Relaxed surfaces of Ho6P5 (C2/m)

Miller indices refer to the conventional cell with roughly a = 6.9 Å, b = 11.9 Å, c = 6.9 Å, beta = 109.5°. A slab's termination, or an adsorbate's site, needn't be the most stable one. Unless it was free, the lattice is the bulk crystal's, which may come from another functional.

A (131) slab with N added as an adsorbate (18 Ho, 1 N and 15 P atoms), relaxed in RPBE with the first 22 atoms held:
34
Lattice="8.9297 0 0 3.5794 10.7201 0 0 0 21.0943" pbc="T T F"
P 7.126 3.585 6.38
P 1.822 5.374 6.375
P 8.898 8.938 6.396
P 3.575 10.696 6.362
P 3.593 1.777 6.452
Ho 6.269 0.9 6.635
Ho 9.806 2.671 6.578
Ho 4.449 4.365 6.595
Ho 8.136 6.209 6.579
Ho 11.508 8.093 6.583
Ho 6.285 9.922 6.591
Ho 1.803 5.364 9.244
Ho 3.522 1.807 9.336
P 9.803 2.676 9.298
Ho 7.169 3.629 9.283
P 4.476 4.45 9.304
P 8.036 6.254 9.297
Ho 5.34 7.145 9.35
P 11.595 8.059 9.291
Ho 8.903 8.88 9.311
P 6.269 9.832 9.296
Ho 3.621 10.702 9.258
N 10.629 5.151 11.729
Ho 6.261 0.976 12
Ho 9.855 2.869 11.968
Ho 4.075 4.605 11.979
Ho 8.439 6.107 11.977
Ho 11.652 8.17 11.988
Ho 6.256 9.817 12.041
P 8.914 0.058 12.121
P 7.146 3.614 12.147
P 3.556 1.816 12.198
P 5.296 7.136 12.171
P 8.975 8.918 12.186

A (131) slab (18 Ho and 15 P atoms), relaxed in RPBE with the first 22 atoms held:
33
Lattice="8.9297 0 0 3.5794 10.7201 0 0 0 21.0943" pbc="T T F"
P 7.126 3.585 6.38
P 1.822 5.374 6.375
P 8.898 8.938 6.396
P 3.575 10.696 6.362
P 3.593 1.777 6.452
Ho 6.269 0.9 6.635
Ho 9.806 2.671 6.578
Ho 4.449 4.365 6.595
Ho 8.136 6.209 6.579
Ho 11.508 8.093 6.583
Ho 6.285 9.922 6.591
Ho 1.803 5.364 9.244
Ho 3.522 1.807 9.336
P 9.803 2.676 9.298
Ho 7.169 3.629 9.283
P 4.476 4.45 9.304
P 8.036 6.254 9.297
Ho 5.34 7.145 9.35
P 11.595 8.059 9.291
Ho 8.903 8.88 9.311
P 6.269 9.832 9.296
Ho 3.621 10.702 9.258
Ho 6.223 0.888 11.95
Ho 9.786 2.583 12.004
Ho 4.57 4.412 12.012
Ho 7.93 6.302 12.015
Ho 11.623 8.147 11.999
Ho 6.266 9.838 12.015
P 8.899 0.012 12.139
P 3.568 1.814 12.229
P 7.178 3.572 12.2
P 5.317 7.135 12.218
P 8.945 8.922 12.215

A (10-1) slab with N added as an adsorbate (18 Ho, 1 N and 15 P atoms), relaxed in RPBE with the first 22 atoms held:
34
Lattice="7.9928 0 0 0 11.9676 0 0 0 21.1244" pbc="T T F"
P 5.996 5.984 6.35
P 2.009 2.023 6.379
P 2.009 9.944 6.379
P 5.981 1.971 6.459
P 5.981 9.997 6.459
Ho 0.017 0 6.605
Ho 3.974 0 6.644
Ho 4.058 3.912 6.604
Ho 7.925 3.917 6.595
Ho 4.058 8.056 6.604
Ho 7.925 8.051 6.595
Ho 5.991 5.984 9.233
P 0 0 9.312
Ho 1.964 2.021 9.277
Ho 6.029 2.021 9.348
P 0 3.996 9.312
P 3.996 3.974 9.312
P 0 7.972 9.312
P 3.996 7.993 9.312
Ho 1.964 9.947 9.277
Ho 6.029 9.947 9.348
Ho 2.002 5.984 9.392
N 6.313 5.984 11.703
Ho 0.033 0 12.041
Ho 3.972 0 12.019
Ho 3.966 3.967 12.003
Ho 7.75 4.227 11.99
Ho 7.75 7.741 11.99
Ho 3.966 8.001 12.003
P 2.016 2.005 12.127
P 2.016 9.963 12.127
P 5.97 2.023 12.217
P 2.019 5.984 12.239
P 5.97 9.944 12.217

A (10-1) slab with N added as an adsorbate (18 Ho, 1 N and 15 P atoms), relaxed in RPBE with the first 22 atoms held:
34
Lattice="7.9928 0 0 0 11.9676 0 0 0 21.1244" pbc="T T F"
P 5.996 5.984 6.35
P 2.009 2.023 6.379
P 2.009 9.944 6.379
P 5.981 1.971 6.459
P 5.981 9.997 6.459
Ho 0.017 0 6.605
Ho 3.974 0 6.644
Ho 4.058 3.912 6.604
Ho 7.925 3.917 6.595
Ho 4.058 8.056 6.604
Ho 7.925 8.051 6.595
Ho 5.991 5.984 9.233
P 0 0 9.312
Ho 1.964 2.021 9.277
Ho 6.029 2.021 9.348
P 0 3.996 9.312
P 3.996 3.974 9.312
P 0 7.972 9.312
P 3.996 7.993 9.312
Ho 1.964 9.947 9.277
Ho 6.029 9.947 9.348
Ho 2.002 5.984 9.392
N 6.201 6.151 11.755
Ho 3.875 3.871 12.015
Ho 7.67 4.31 11.992
Ho 4.257 7.733 11.986
Ho 7.869 7.847 11.996
Ho 0.035 11.934 12.043
Ho 3.959 11.902 12.025
P 1.981 1.961 12.127
P 2.04 9.919 12.116
P 5.962 2.035 12.215
P 2.013 5.962 12.236
P 5.991 9.937 12.213

A (10-1) slab (18 Ho and 15 P atoms), relaxed in RPBE with the first 22 atoms held:
33
Lattice="7.9928 0 0 0 11.9676 0 0 0 21.1244" pbc="T T F"
P 5.996 5.984 6.35
P 2.009 2.023 6.379
P 2.009 9.944 6.379
P 5.981 1.971 6.459
P 5.981 9.997 6.459
Ho 0.017 0 6.605
Ho 3.974 0 6.644
Ho 4.058 3.912 6.604
Ho 7.925 3.917 6.595
Ho 4.058 8.056 6.604
Ho 7.925 8.051 6.595
Ho 5.991 5.984 9.233
P 0 0 9.312
Ho 1.964 2.021 9.277
Ho 6.029 2.021 9.348
P 0 3.996 9.312
P 3.996 3.974 9.312
P 0 7.972 9.312
P 3.996 7.993 9.312
Ho 1.964 9.947 9.277
Ho 6.029 9.947 9.348
Ho 2.002 5.984 9.392
Ho 4.019 0 11.981
Ho 7.979 0 12.025
Ho 0.064 3.915 12.029
Ho 3.938 3.913 12.022
Ho 0.064 8.053 12.029
Ho 3.938 8.055 12.022
P 2.012 1.975 12.167
P 5.984 2.02 12.243
P 5.984 9.948 12.243
P 2.012 9.993 12.167
P 2 5.984 12.271

A (131) slab (24 Ho and 20 P atoms), relaxed in r2SCAN:
44
Lattice="8.8423 0 0 3.5537 10.6103 0 0 0 23.8198" pbc="T T F"
P 7.061 3.55 7.628
P 1.804 5.317 7.632
P 8.824 8.844 7.64
P 3.55 10.585 7.627
P 3.556 1.759 7.687
Ho 6.205 0.888 7.838
Ho 9.713 2.644 7.826
Ho 4.408 4.329 7.835
Ho 8.052 6.152 7.832
Ho 11.413 8.003 7.835
Ho 6.23 9.811 7.841
Ho 3.49 1.792 10.527
P 9.713 2.652 10.534
Ho 7.098 3.585 10.492
P 4.428 4.408 10.523
Ho 1.789 5.305 10.461
P 7.976 6.183 10.536
Ho 5.301 7.064 10.544
P 11.494 7.966 10.527
Ho 8.83 8.785 10.51
P 6.21 9.731 10.527
Ho 3.587 10.593 10.486
P 8.828 0.005 13.283
P 3.534 1.78 13.297
Ho 9.706 2.602 13.327
P 7.091 3.536 13.286
Ho 4.472 4.396 13.293
Ho 7.929 6.205 13.334
P 5.305 7.067 13.293
Ho 2.686 8.013 13.31
P 8.864 8.832 13.293
Ho 6.214 9.734 13.276
Ho 6.173 0.882 13.359
Ho 8.753 0.036 15.988
Ho 3.554 1.858 15.984
Ho 7.091 3.543 15.994
Ho 10.599 5.299 15.982
Ho 5.285 6.987 15.979
Ho 8.945 8.795 15.985
P 4.406 4.429 16.133
P 6.158 0.871 16.188
P 0.901 2.638 16.192
P 7.966 6.213 16.193
P 2.692 7.954 16.18

A (10-1) slab (24 Ho and 20 P atoms), relaxed in r2SCAN:
44
Lattice="7.9123 0 0 0 11.8465 0 0 0 23.8525" pbc="T T F"
P 1.985 2.003 7.641
P 5.936 5.923 7.603
P 1.985 9.843 7.641
P 5.92 1.956 7.694
P 5.92 9.89 7.694
Ho 4.01 3.878 7.846
Ho 7.848 3.883 7.842
Ho 4.01 7.968 7.846
Ho 7.848 7.963 7.842
Ho 0.012 0 7.854
Ho 3.934 0 7.854
Ho 5.929 5.923 10.44
P 0.006 0 10.546
Ho 1.947 2.01 10.503
Ho 5.959 2 10.543
P 3.96 3.94 10.535
P 7.901 3.951 10.549
P 3.96 7.907 10.535
P 7.901 7.895 10.549
Ho 1.947 9.837 10.503
Ho 5.959 9.846 10.543
Ho 1.978 5.923 10.565
Ho 7.907 0 13.288
P 1.984 1.972 13.303
P 5.925 1.984 13.317
Ho 0.026 3.914 13.349
Ho 3.926 3.923 13.31
P 1.967 5.923 13.306
Ho 0.026 7.933 13.349
Ho 3.926 7.923 13.31
P 1.984 9.875 13.303
P 5.925 9.863 13.317
Ho 3.956 0 13.412
Ho 2.037 2.04 16.01
Ho 5.875 2.045 16.006
Ho 1.961 5.923 15.998
Ho 5.951 5.923 15.998
Ho 2.037 9.806 16.01
Ho 5.875 9.802 16.006
P 3.95 0 16.249
P 7.901 3.92 16.212
P 3.965 3.967 16.159
P 3.965 7.879 16.159
P 7.901 7.926 16.212

A (13-1) slab (24 Ho and 20 P atoms), relaxed in r2SCAN:
44
Lattice="7.9123 0 0 1.9934 10.272 0 0 0 28.1907" pbc="T T F"
Ho 5.958 1.254 7.904
Ho 4.103 4.498 7.898
Ho 7.815 4.518 7.925
P 2.02 5.659 9.125
P 7.955 9.283 9.212
P 3.974 2.274 9.287
P 7.935 2.298 9.295
P 5.94 5.75 9.275
Ho 7.956 7.025 10.707
Ho 2.025 3.376 10.854
Ho 4.1 0.071 10.965
Ho 7.793 0.093 10.962
Ho 5.936 3.444 10.977
Ho 3.95 6.694 10.963
P 1.99 1.123 12.441
P 1.996 7.981 12.434
P 5.954 7.972 12.419
P 3.94 4.558 12.534
P 5.938 1.174 12.568
Ho 3.963 9.103 14.017
Ho 3.916 2.315 14.083
Ho 7.963 2.256 14.108
Ho 5.92 5.769 14.126
Ho 7.952 9.074 14.065
Ho 1.997 5.74 14.174
P 5.941 3.397 15.623
P 0.026 0.013 15.657
P 1.977 3.447 15.75
P 3.963 6.862 15.756
P 7.918 6.871 15.771
Ho 5.943 1.127 17.214
Ho 4.085 4.478 17.229
Ho 7.779 4.5 17.225
Ho 2.01 8.149 17.228
Ho 1.941 1.195 17.337
Ho 5.916 7.818 17.484
P 3.944 2.273 18.896
P 7.905 2.297 18.904
P 7.932 9.093 18.915
P 5.917 5.56 18.979
P 3.94 9.184 19.065
Ho 4.064 0.053 20.266
Ho 7.775 0.073 20.293
Ho 5.921 3.317 20.287

A (021) slab (18 Ho and 15 P atoms), relaxed in r2SCAN:
33
Lattice="6.8464 0 0 1.1372 8.7689 0 0 0 27.6753" pbc="T T F"
Ho 3.17 2.919 7.866
P 2.145 0.565 7.988
P 1.096 4.314 8.624
Ho 2.177 6.926 8.595
Ho 6.927 1.751 9.366
P 6.848 8.025 9.482
Ho 5.801 5.487 9.975
P 4.557 2.965 10.119
Ho 3.486 0.385 10.515
P 3.438 6.682 10.933
Ho 2.306 4.196 11.294
Ho 1.112 7.813 12.085
P 6.856 5.318 12.42
Ho 5.641 2.838 12.763
P 4.554 0.294 13.087
Ho 4.548 6.539 13.46
P 3.423 4.001 13.838
Ho 2.299 1.464 14.215
P 2.293 7.708 14.588
Ho 1.206 5.164 14.912
P 6.836 2.684 15.256
Ho 5.734 0.189 15.59
Ho 4.54 3.806 16.381
P 3.408 1.32 16.743
Ho 3.361 7.618 17.161
P 2.289 5.037 17.556
Ho 1.045 2.516 17.7
P 1.136 8.746 18.194
Ho 6.766 6.251 18.309
Ho 4.669 1.076 19.081
P 5.75 3.688 19.051
P 4.702 7.437 19.687
Ho 3.676 5.083 19.809

A (110) slab (12 Ho and 10 P atoms), relaxed in r2SCAN:
22
Lattice="6.8413 0 0 -1.1438 6.7621 0 0 0 25.7214" pbc="T T F"
Ho 0.269 5.84 7.886
P 3.565 0.514 8.039
Ho 5.707 2.043 8.834
P 1.132 3.644 8.963
Ho 3.355 5.237 9.692
P -1.105 6.732 10.002
Ho 2.345 1.537 10.383
P 4.566 3.086 10.979
Ho 0.003 4.648 11.436
P 2.264 6.196 11.951
Ho 5.661 0.939 12.396
Ho 3.462 4.088 13.326
P 5.716 5.593 13.771
Ho 2.279 0.379 14.285
P 4.557 1.941 14.742
Ho -0.064 3.49 15.338
P 2.243 5.057 15.719
Ho 4.625 6.552 16.03
P 1.15 1.383 16.758
Ho 3.416 2.984 16.887
P 5.558 4.514 17.683
Ho 0.869 5.949 17.835

A (010) slab (24 Ho and 20 P atoms), relaxed in r2SCAN:
44
Lattice="7.9123 0 0 0.0204 11.1896 0 0 0 27.1865" pbc="T T F"
P 3.966 5.595 7.667
Ho 3.962 2.924 7.892
Ho 3.971 8.266 7.892
P 1.986 2.781 9.595
P 5.938 2.777 9.586
P 1.995 8.412 9.586
P 5.947 8.409 9.595
Ho 2.109 5.586 9.744
Ho 5.824 5.604 9.744
Ho 2.095 0.018 9.781
Ho 5.838 11.171 9.781
Ho 7.891 2.803 11.505
Ho 0.042 8.386 11.505
P 0 0 11.55
Ho 3.997 2.8 11.63
P 0.01 5.595 11.557
Ho 3.935 8.389 11.63
P 3.956 0 11.698
P 3.966 5.595 11.693
Ho 5.982 0.067 13.593
P 5.985 2.796 13.593
Ho 5.993 5.532 13.593
Ho 1.94 5.657 13.593
P 1.948 8.394 13.593
Ho 1.95 11.122 13.593
P 3.956 0 15.489
P 3.966 5.595 15.493
P 0 0 15.636
Ho 3.997 2.8 15.556
P 0.01 5.595 15.629
Ho 3.935 8.389 15.556
Ho 7.891 2.803 15.682
Ho 0.042 8.386 15.682
Ho 2.095 0.018 17.405
Ho 2.109 5.586 17.442
Ho 5.824 5.604 17.442
Ho 5.838 11.171 17.405
P 1.986 2.781 17.592
P 5.938 2.777 17.6
P 1.995 8.412 17.6
P 5.947 8.409 17.592
Ho 3.962 2.924 19.294
Ho 3.971 8.266 19.294
P 3.966 5.595 19.52
